Relaxed surfaces of GeSi7 (P-43m)

Miller indices refer to the conventional cell with roughly a = 5.5 Å. A slab's termination, or an adsorbate's site, needn't be the most stable one. Unless it was free, the lattice is the bulk crystal's, which may come from another functional.

A (100) slab with N added as an adsorbate (4 Ge, 1 N and 28 Si atoms), relaxed in RPBE with the first 22 atoms held:
33
Lattice="5.5348 0 0 0 11.0697 0 0 0 24.9697" pbc="T T F"
Ge 4.733 10.897 5.597
Si 3.193 9.108 6.502
Si 4.206 7.026 6.874
Si 1.059 9.906 7.084
Si 3.84 1.61 7.254
Si 2.179 3.404 7.532
Si 2.921 5.545 8.315
Si 5.518 8.27 8.432
Si 0.086 2.659 8.466
Si 2.654 11.053 8.54
Si 1.454 6.878 9.708
Si 4.226 4.099 9.775
Si 4.108 9.62 9.836
Si 1.336 1.325 9.992
Si 2.815 2.723 11.248
Ge 0.114 5.492 11.15
Si 2.72 8.257 11.222
Ge 5.42 11.027 11.319
Si 4.198 6.86 12.477
Si 1.427 4.086 12.634
Si 1.309 9.633 12.694
Si 4.081 1.343 12.762
Si 2.866 5.482 13.943
Si 0.03 2.694 14.032
Si 5.52 8.147 13.993
Si 2.622 0.055 14.122
Si 3.641 9.183 15.03
Si 1.591 6.976 15.341
Si 4.369 4.236 15.377
Si 1.225 1.336 15.599
N 2.671 8.165 15.885
Si 2.248 3.39 15.991
Ge 0.697 5.149 16.753

A (100) slab with N added as an adsorbate (4 Ge, 1 N and 28 Si atoms), relaxed in RPBE with the first 22 atoms held:
33
Lattice="5.5348 0 0 0 11.0697 0 0 0 24.9697" pbc="T T F"
Ge 4.733 10.897 5.597
Si 3.193 9.108 6.502
Si 4.206 7.026 6.874
Si 1.059 9.906 7.084
Si 3.84 1.61 7.254
Si 2.179 3.404 7.532
Si 2.921 5.545 8.315
Si 5.518 8.27 8.432
Si 0.086 2.659 8.466
Si 2.654 11.053 8.54
Si 1.454 6.878 9.708
Si 4.226 4.099 9.775
Si 4.108 9.62 9.836
Si 1.336 1.325 9.992
Si 2.815 2.723 11.248
Ge 0.114 5.492 11.15
Si 2.72 8.257 11.222
Ge 5.42 11.027 11.319
Si 4.198 6.86 12.477
Si 1.427 4.086 12.634
Si 1.309 9.633 12.694
Si 4.081 1.343 12.762
Si 0.065 2.712 13.939
Si 2.959 5.414 13.895
Si 5.523 8.073 14.018
N 3.14 0.885 14.15
Si 2.35 10.462 14.624
Si 1.836 1.652 15.131
Si 1.708 6.888 15.245
Si 3.467 8.509 15.237
Si 4.597 4.315 15.382
Si 2.477 3.686 16.166
Ge 0.784 5.327 17.015

A (100) slab (4 Ge and 28 Si atoms), relaxed in RPBE with the first 22 atoms held:
32
Lattice="5.5348 0 0 0 11.0697 0 0 0 24.9697" pbc="T T F"
Ge 4.733 10.897 5.597
Si 3.193 9.108 6.502
Si 4.206 7.026 6.874
Si 1.059 9.906 7.084
Si 3.84 1.61 7.254
Si 2.179 3.404 7.532
Si 2.921 5.545 8.315
Si 5.518 8.27 8.432
Si 0.086 2.659 8.466
Si 2.654 11.053 8.54
Si 1.454 6.878 9.708
Si 4.226 4.099 9.775
Si 4.108 9.62 9.836
Si 1.336 1.325 9.992
Si 2.815 2.723 11.248
Ge 0.114 5.492 11.15
Si 2.72 8.257 11.222
Ge 5.42 11.027 11.319
Si 4.198 6.86 12.477
Si 1.427 4.086 12.634
Si 1.309 9.633 12.694
Si 4.081 1.343 12.762
Si 2.884 5.515 13.93
Si 0.018 2.732 14.037
Si 5.449 8.194 14.005
Si 2.616 0.007 14.154
Si 3.362 8.94 14.945
Si 1.699 7.147 15.213
Si 4.479 4.367 15.385
Si 1.331 1.489 15.592
Si 2.349 3.566 15.968
Ge 0.811 5.358 16.864
